Relaxed structures from a DFT study of Mn substituting for Al at the Σ3 (111)[1-10] symmetric tilt grain boundary in CsCl-type RuAl

They can include metastable forms and reference structures, such as a clean host or a free molecule. Learned potentials proposed many of the starting structures, and made any amorphous part.

A periodic cell (Al55MnRu56, net moment 2.5 μB), relaxed in r2SCAN with the first 20 atoms held:
112
Lattice="8.4373 0 0 4.2186 7.3069 0 0 0 24.9677" pbc="T T T"
Al 4.219 1.218 0
Al 8.437 1.218 0
Al 6.328 4.871 0
Al 10.547 4.871 0
Ru 2.109 0 1.16
Ru 6.328 0 1.16
Ru 4.219 3.653 1.16
Ru 8.437 3.653 1.16
Al 2.109 2.436 1.958
Al 6.328 2.436 1.958
Al 4.219 6.089 1.958
Al 8.437 6.089 1.958
Al 2.109 2.436 23.01
Al 6.328 2.436 23.01
Al 4.219 6.089 23.01
Al 8.437 6.089 23.01
Ru 2.109 0 23.808
Ru 6.328 0 23.808
Ru 4.219 3.653 23.808
Ru 8.437 3.653 23.808
Ru 4.218 1.217 2.614
Ru 8.437 1.217 2.617
Ru 6.327 4.871 2.617
Ru 10.547 4.871 2.617
Al 4.219 3.652 3.752
Al 8.438 3.652 3.751
Al 6.328 7.306 3.752
Al 10.547 7.306 3.752
Ru 2.109 2.435 4.49
Ru 6.329 2.435 4.49
Ru 4.219 6.088 4.493
Ru 8.438 6.087 4.49
Al 4.219 1.217 5.346
Al 8.438 1.216 5.364
Al 6.327 4.871 5.364
Al 10.548 4.871 5.364
Ru 2.115 0.003 6.247
Ru 6.323 0.003 6.247
Ru 4.219 3.648 6.247
Ru 8.438 3.654 6.24
Al 2.109 2.437 7.12
Al 6.329 2.437 7.12
Al 4.219 6.091 7.12
Al 8.438 6.089 7.12
Ru 4.219 1.219 8.002
Ru 8.438 1.222 7.995
Ru 6.33 4.872 7.994
Ru 10.546 4.872 7.994
Al 2.112 0.003 8.743
Al 6.326 0.003 8.744
Al 4.219 3.652 8.743
Al 8.437 3.656 8.739
Ru 2.117 2.433 9.837
Ru 6.321 2.433 9.838
Ru 8.438 6.097 9.837
Ru 4.219 6.09 9.861
Al 8.438 1.224 10.528
Al 6.334 4.868 10.527
Al 10.542 4.869 10.528
Mn 4.219 1.218 10.593
Ru 2.115 0.002 11.324
Ru 6.324 0.002 11.324
Ru 4.219 3.648 11.324
Ru 8.438 3.652 11.338
Al 2.119 2.431 12.46
Al 6.318 2.431 12.46
Al 4.219 6.091 12.48
Al 8.437 6.102 12.46
Ru 2.109 0 13.645
Ru 6.327 0 13.645
Ru 4.218 3.654 13.644
Ru 8.436 3.653 13.662
Al 4.218 1.218 14.425
Al 8.437 1.213 14.44
Al 6.322 4.875 14.44
Al 10.55 4.874 14.44
Ru 2.107 2.438 15.087
Ru 6.329 2.438 15.087
Ru 4.218 6.09 15.099
Ru 8.437 6.088 15.087
Al 2.109 0.002 16.235
Al 6.328 0.003 16.235
Al 4.218 3.656 16.235
Al 8.437 3.656 16.243
Ru 4.218 1.22 16.966
Ru 8.437 1.22 16.972
Ru 6.328 4.873 16.972
Ru 10.546 4.873 16.973
Al 2.109 2.437 17.843
Al 6.327 2.436 17.843
Al 4.218 6.091 17.845
Al 8.437 6.091 17.843
Ru 2.109 0 18.725
Ru 6.327 0 18.725
Ru 4.218 3.654 18.724
Ru 8.437 3.654 18.727
Al 4.218 1.217 19.602
Al 8.437 1.217 19.605
Al 6.327 4.871 19.605
Al 10.546 4.871 19.605
Ru 2.109 2.434 20.477
Ru 6.328 2.434 20.477
Ru 4.218 6.088 20.477
Ru 8.437 6.088 20.477
Al 4.218 3.652 21.215
Al 8.437 3.652 21.217
Al 6.328 7.305 21.216
Al 10.546 7.306 21.216
Ru 4.218 1.217 22.353
Ru 8.437 1.217 22.353
Ru 6.328 4.87 22.353
Ru 10.547 4.87 22.354

A periodic cell (Al55MnRu56, net moment 4.2 μB), relaxed in r2SCAN with the first 20 atoms held:
112
Lattice="8.4373 0 0 4.2186 7.3069 0 0 0 24.9677" pbc="T T T"
Al 4.219 1.218 0
Al 8.437 1.218 0
Al 6.328 4.871 0
Al 10.547 4.871 0
Ru 2.109 0 1.16
Ru 6.328 0 1.16
Ru 4.219 3.653 1.16
Ru 8.437 3.653 1.16
Al 2.109 2.436 1.958
Al 6.328 2.436 1.958
Al 4.219 6.089 1.958
Al 8.437 6.089 1.958
Al 2.109 2.436 23.01
Al 6.328 2.436 23.01
Al 4.219 6.089 23.01
Al 8.437 6.089 23.01
Ru 2.109 0 23.808
Ru 6.328 0 23.808
Ru 4.219 3.653 23.808
Ru 8.437 3.653 23.808
Ru 4.219 1.217 2.615
Ru 8.437 1.217 2.615
Ru 6.328 4.87 2.616
Ru 10.547 4.871 2.615
Al 4.219 3.652 3.749
Al 8.437 3.652 3.749
Al 6.328 7.305 3.749
Al 10.547 7.305 3.748
Ru 2.11 2.434 4.487
Ru 6.328 2.434 4.489
Ru 4.218 6.088 4.489
Ru 8.438 6.088 4.489
Al 4.218 1.218 5.358
Al 8.438 1.218 5.358
Al 6.328 4.871 5.359
Al 10.547 4.87 5.358
Ru 6.328 0 6.236
Ru 4.221 3.655 6.238
Ru 8.435 3.655 6.238
Ru 6.328 7.305 6.238
Al 2.109 2.437 7.105
Al 6.328 2.437 7.122
Al 4.219 6.091 7.122
Al 8.437 6.09 7.121
Ru 4.221 1.219 7.984
Ru 8.435 1.219 7.984
Ru 6.328 4.873 7.992
Ru 10.547 4.877 7.984
Al 2.11 0 8.732
Al 6.328 0.003 8.729
Al 4.221 3.657 8.732
Al 8.436 3.657 8.732
Ru 2.11 2.437 9.793
Ru 6.328 2.43 9.866
Ru 4.212 6.094 9.866
Ru 8.444 6.094 9.866
Al 4.201 1.229 10.53
Al 8.456 1.229 10.53
Al 6.328 4.872 10.527
Al 10.547 4.851 10.53
Ru 6.329 0 11.325
Ru 4.22 3.654 11.322
Ru 8.437 3.654 11.321
Ru 6.328 7.306 11.321
Mn 2.109 2.438 12.484
Al 6.327 2.453 12.484
Al 4.23 6.083 12.484
Al 8.425 6.083 12.484
Ru 6.326 0 13.644
Ru 4.218 3.654 13.646
Ru 8.435 3.654 13.646
Ru 6.327 7.306 13.646
Al 4.199 1.229 14.438
Al 8.454 1.229 14.438
Al 6.327 4.872 14.441
Al 10.545 4.85 14.438
Ru 6.327 2.43 15.101
Ru 4.21 6.094 15.102
Ru 8.443 6.094 15.101
Ru 2.108 2.436 15.175
Al 2.108 0 16.236
Al 6.327 0.003 16.239
Al 4.219 3.657 16.236
Al 8.434 3.657 16.236
Ru 4.22 1.218 16.984
Ru 8.434 1.219 16.984
Ru 6.327 4.873 16.976
Ru 10.546 4.876 16.983
Al 6.327 2.437 17.846
Al 4.218 6.09 17.846
Al 8.436 6.09 17.846
Al 2.108 2.437 17.863
Ru 6.327 0 18.732
Ru 4.22 3.655 18.73
Ru 8.434 3.655 18.73
Ru 6.327 7.305 18.73
Al 4.217 1.218 19.61
Al 8.437 1.217 19.61
Al 6.327 4.87 19.608
Al 10.546 4.869 19.61
Ru 2.109 2.434 20.481
Ru 6.327 2.434 20.478
Ru 4.218 6.088 20.479
Ru 8.437 6.088 20.478
Al 4.218 3.652 21.218
Al 8.436 3.652 21.219
Al 6.327 7.305 21.219
Al 10.546 7.305 21.22
Ru 4.219 1.217 22.353
Ru 8.437 1.217 22.353
Ru 6.328 4.87 22.352
Ru 10.546 4.871 22.353

A slab (Al55MnRu56, net moment 9.2 μB), relaxed in r2SCAN with the first 20 atoms held:
112
Lattice="8.4373 0 0 4.2186 7.3069 0 0 0 36.33" pbc="T T F"
Al 2.105 2.441 15.773
Al 6.323 2.441 15.773
Al 4.214 6.095 15.773
Al 8.433 6.095 15.773
Ru 2.105 0.006 16.574
Ru 6.323 0.006 16.574
Ru 4.214 3.659 16.574
Ru 8.433 3.659 16.574
Al 4.214 1.224 17.731
Al 8.433 1.224 17.731
Al 6.323 4.877 17.731
Al 10.542 4.877 17.731
Ru 2.105 0.006 18.892
Ru 6.323 0.006 18.892
Ru 4.214 3.659 18.892
Ru 8.433 3.659 18.892
Al 2.105 2.441 19.678
Al 6.323 2.441 19.678
Al 4.214 6.095 19.678
Al 8.433 6.095 19.678
Ru 8.265 3.748 6.456
Ru 4.365 3.777 6.494
Ru 6.296 7.117 6.48
Ru 6.329 0.014 6.59
Al 4.119 1.263 7.183
Al 8.512 1.294 7.181
Al 10.502 4.785 7.187
Mn 6.37 4.86 7.391
Ru 6.305 2.411 7.906
Ru 4.194 6.099 7.872
Ru 8.447 6.121 7.926
Ru 2.11 2.446 7.992
Al 2.103 0.029 8.948
Al 8.447 3.651 8.934
Al 6.325 0.004 9.027
Al 4.195 3.648 8.958
Ru 4.216 1.223 9.76
Ru 8.431 1.224 9.754
Ru 6.325 4.877 9.771
Ru 10.542 4.879 9.759
Al 2.104 2.442 10.621
Al 6.324 2.428 10.622
Al 4.204 6.102 10.616
Al 8.444 6.102 10.625
Ru 6.325 0.005 11.5
Ru 4.232 3.671 11.469
Ru 8.416 3.668 11.462
Ru 6.322 7.294 11.466
Al 4.209 1.227 12.378
Al 8.438 1.228 12.377
Al 6.326 4.878 12.434
Al 10.541 4.872 12.378
Ru 2.105 2.442 13.233
Ru 6.323 2.438 13.243
Ru 4.211 6.097 13.242
Ru 8.436 6.098 13.244
Al 2.104 0.009 13.975
Al 6.324 0.006 13.991
Al 4.212 3.659 13.977
Al 8.435 3.658 13.973
Ru 4.211 1.226 15.108
Ru 8.435 1.226 15.109
Ru 6.324 4.878 15.116
Ru 10.542 4.875 15.109
Ru 4.214 1.224 20.355
Ru 8.433 1.224 20.355
Ru 6.324 4.877 20.354
Ru 10.542 4.877 20.355
Al 2.105 0.005 21.484
Al 6.323 0.005 21.483
Al 4.214 3.659 21.484
Al 8.433 3.659 21.484
Ru 2.105 2.441 22.214
Ru 6.323 2.441 22.214
Ru 4.214 6.095 22.214
Ru 8.433 6.095 22.214
Al 4.214 1.224 23.081
Al 8.433 1.224 23.08
Al 6.323 4.877 23.08
Al 10.542 4.877 23.08
Ru 2.105 0.006 23.98
Ru 6.323 0.006 23.98
Ru 4.214 3.659 23.98
Ru 8.433 3.659 23.981
Al 2.105 2.441 24.809
Al 6.323 2.441 24.809
Al 4.214 6.094 24.809
Al 8.433 6.094 24.809
Ru 4.214 1.222 25.696
Ru 8.433 1.222 25.696
Ru 6.323 4.876 25.696
Ru 10.542 4.876 25.696
Al 2.105 0.004 26.571
Al 6.323 0.004 26.571
Al 4.214 3.658 26.571
Al 8.433 3.658 26.571
Ru 2.105 2.439 27.387
Ru 6.323 2.439 27.387
Ru 4.214 6.093 27.387
Ru 8.433 6.093 27.387
Al 4.214 1.222 28.251
Al 8.433 1.222 28.251
Al 6.323 4.876 28.251
Al 10.542 4.876 28.251
Ru 2.105 0.004 29.178
Ru 6.323 0.004 29.177
Ru 4.214 3.658 29.178
Ru 8.432 3.658 29.178
Al 2.105 2.438 29.837
Al 6.323 2.438 29.837
Al 4.214 6.092 29.837
Al 8.433 6.092 29.837

A slab (Al55MnRu56, net moment 10.3 μB), relaxed in r2SCAN with the first 20 atoms held:
112
Lattice="8.4373 0 0 4.2186 7.3069 0 0 0 36.33" pbc="T T F"
Al 2.105 2.441 15.773
Al 6.323 2.441 15.773
Al 4.214 6.095 15.773
Al 8.433 6.095 15.773
Ru 2.105 0.006 16.574
Ru 6.323 0.006 16.574
Ru 4.214 3.659 16.574
Ru 8.433 3.659 16.574
Al 4.214 1.224 17.731
Al 8.433 1.224 17.731
Al 6.323 4.877 17.731
Al 10.542 4.877 17.731
Ru 2.105 0.006 18.892
Ru 6.323 0.006 18.892
Ru 4.214 3.659 18.892
Ru 8.433 3.659 18.892
Al 2.105 2.441 19.678
Al 6.323 2.441 19.678
Al 4.214 6.095 19.678
Al 8.433 6.095 19.678
Ru 2.221 0.01 6.48
Ru 8.339 3.534 6.5
Ru 4.193 3.832 6.496
Ru 10.491 7.266 6.55
Al 8.496 1.108 7.223
Al 4.232 1.377 7.215
Al 10.422 4.801 7.205
Al 6.359 4.918 7.25
Ru 6.403 2.45 7.937
Ru 4.163 6.011 7.922
Ru 8.446 6.192 7.915
Ru 2.087 2.42 7.981
Mn 2.087 0.002 8.93
Al 6.343 0.025 9.003
Al 4.221 3.618 8.975
Al 8.452 3.696 8.976
Ru 4.192 1.203 9.763
Ru 8.459 1.214 9.767
Ru 6.321 4.9 9.77
Ru 10.549 4.884 9.763
Al 2.107 2.45 10.621
Al 6.324 2.442 10.626
Al 4.213 6.094 10.616
Al 8.438 6.091 10.611
Ru 2.103 0.003 11.462
Ru 6.324 0.014 11.486
Ru 4.221 3.654 11.477
Ru 8.425 3.658 11.476
Al 4.212 1.225 12.385
Al 8.434 1.225 12.387
Al 6.323 4.877 12.388
Al 10.542 4.876 12.386
Ru 2.104 2.436 13.237
Ru 6.325 2.442 13.245
Ru 4.218 6.097 13.237
Ru 8.427 6.1 13.235
Al 2.104 0.006 13.988
Al 6.323 0.003 13.982
Al 4.212 3.66 13.977
Al 8.436 3.663 13.976
Ru 4.213 1.224 15.112
Ru 8.433 1.225 15.113
Ru 6.324 4.877 15.113
Ru 10.543 4.877 15.11
Ru 4.214 1.224 20.354
Ru 8.433 1.224 20.354
Ru 6.324 4.877 20.354
Ru 10.542 4.877 20.354
Al 2.105 0.005 21.483
Al 6.323 0.005 21.483
Al 4.214 3.659 21.484
Al 8.433 3.659 21.484
Ru 2.105 2.441 22.214
Ru 6.323 2.441 22.214
Ru 4.214 6.095 22.214
Ru 8.433 6.095 22.214
Al 4.214 1.223 23.08
Al 8.433 1.223 23.08
Al 6.323 4.877 23.08
Al 10.542 4.877 23.08
Ru 2.105 0.006 23.98
Ru 6.323 0.005 23.98
Ru 4.214 3.659 23.98
Ru 8.433 3.659 23.98
Al 2.105 2.441 24.809
Al 6.323 2.441 24.809
Al 4.214 6.094 24.809
Al 8.433 6.094 24.809
Ru 4.214 1.222 25.696
Ru 8.433 1.222 25.696
Ru 6.323 4.876 25.696
Ru 10.542 4.876 25.696
Al 2.105 0.004 26.571
Al 6.323 0.004 26.571
Al 4.214 3.658 26.571
Al 8.433 3.658 26.571
Ru 2.105 2.439 27.387
Ru 6.323 2.439 27.387
Ru 4.214 6.093 27.387
Ru 8.433 6.093 27.387
Al 4.214 1.222 28.25
Al 8.433 1.222 28.25
Al 6.323 4.875 28.25
Al 10.542 4.875 28.25
Ru 2.105 0.004 29.177
Ru 6.323 0.004 29.177
Ru 4.214 3.658 29.177
Ru 8.433 3.657 29.177
Al 2.105 2.438 29.837
Al 6.323 2.438 29.837
Al 4.214 6.091 29.837
Al 8.433 6.091 29.837

A slab (Al55MnRu56, net moment 11.5 μB), relaxed in r2SCAN with the first 20 atoms held:
112
Lattice="8.4373 0 0 4.2186 7.3069 0 0 0 36.33" pbc="T T F"
Al 2.105 2.441 15.773
Al 6.323 2.441 15.773
Al 4.214 6.095 15.773
Al 8.433 6.095 15.773
Ru 2.105 0.006 16.574
Ru 6.323 0.006 16.574
Ru 4.214 3.659 16.574
Ru 8.433 3.659 16.574
Al 4.214 1.224 17.731
Al 8.433 1.224 17.731
Al 6.323 4.877 17.731
Al 10.542 4.877 17.731
Ru 2.105 0.006 18.892
Ru 6.323 0.006 18.892
Ru 4.214 3.659 18.892
Ru 8.433 3.659 18.892
Al 2.105 2.441 19.678
Al 6.323 2.441 19.678
Al 4.214 6.095 19.678
Al 8.433 6.095 19.678
Ru 4.048 3.621 6.491
Ru 8.267 3.621 6.49
Ru 6.489 7.274 6.49
Ru 10.708 7.275 6.491
Al 4.37 1.216 7.216
Al 8.589 1.216 7.216
Al 6.167 4.87 7.217
Al 10.386 4.87 7.216
Ru 2.21 2.453 7.918
Ru 6.428 2.453 7.918
Ru 4.109 6.106 7.918
Ru 8.328 6.106 7.918
Al 2.059 0.011 8.977
Al 6.278 0.011 8.977
Al 4.26 3.664 8.977
Al 8.478 3.665 8.977
Ru 4.206 1.227 9.763
Ru 8.425 1.227 9.763
Ru 6.332 4.88 9.763
Ru 10.55 4.88 9.763
Al 2.102 2.443 10.619
Al 6.321 2.443 10.619
Al 4.217 6.097 10.619
Al 8.436 6.097 10.619
Ru 2.104 0.006 11.483
Ru 6.322 0.006 11.483
Ru 4.215 3.659 11.483
Ru 8.434 3.659 11.483
Al 4.215 1.224 12.383
Al 8.434 1.224 12.384
Al 6.322 4.878 12.384
Al 10.541 4.878 12.383
Ru 2.107 2.442 13.242
Ru 6.325 2.442 13.242
Ru 4.212 6.095 13.242
Ru 8.431 6.095 13.242
Al 2.103 0.006 13.98
Al 6.322 0.006 13.98
Al 4.216 3.66 13.98
Al 8.434 3.66 13.98
Ru 4.213 1.224 15.11
Ru 8.432 1.224 15.111
Ru 6.324 4.878 15.111
Ru 10.543 4.877 15.111
Ru 4.214 1.224 20.355
Ru 8.433 1.225 20.353
Ru 6.324 4.877 20.353
Ru 10.541 4.877 20.353
Al 2.105 0.005 21.484
Al 6.324 0.005 21.483
Al 4.214 3.659 21.484
Al 8.433 3.659 21.486
Ru 2.104 2.442 22.215
Ru 6.324 2.442 22.215
Ru 4.214 6.095 22.21
Ru 8.433 6.095 22.215
Al 4.214 1.224 23.077
Al 8.433 1.222 23.081
Al 6.322 4.878 23.08
Al 10.543 4.878 23.08
Ru 2.113 0.01 23.982
Ru 6.316 0.01 23.982
Ru 4.214 3.651 23.983
Ru 8.433 3.659 23.982
Al 2.111 2.437 24.809
Al 6.317 2.437 24.809
Al 4.214 6.096 24.787
Al 8.433 6.102 24.809
Ru 8.433 1.234 25.698
Ru 6.332 4.871 25.697
Ru 10.534 4.871 25.697
Ru 4.214 1.223 25.762
Al 2.104 0.005 26.565
Al 6.325 0.005 26.565
Al 4.214 3.659 26.565
Al 8.433 3.66 26.578
Ru 2.105 2.44 27.386
Ru 6.323 2.44 27.386
Ru 4.214 6.094 27.354
Ru 8.433 6.095 27.386
Al 8.433 1.241 28.244
Al 6.338 4.868 28.243
Al 10.527 4.868 28.244
Mn 4.214 1.223 28.377
Ru 4.215 3.705 29.133
Ru 6.283 7.289 29.133
Ru 10.583 7.289 29.133
Ru 8.433 3.66 29.213
Al 2.183 2.395 29.842
Al 6.245 2.395 29.842
Al 4.214 6.093 29.823
Al 8.433 6.185 29.842
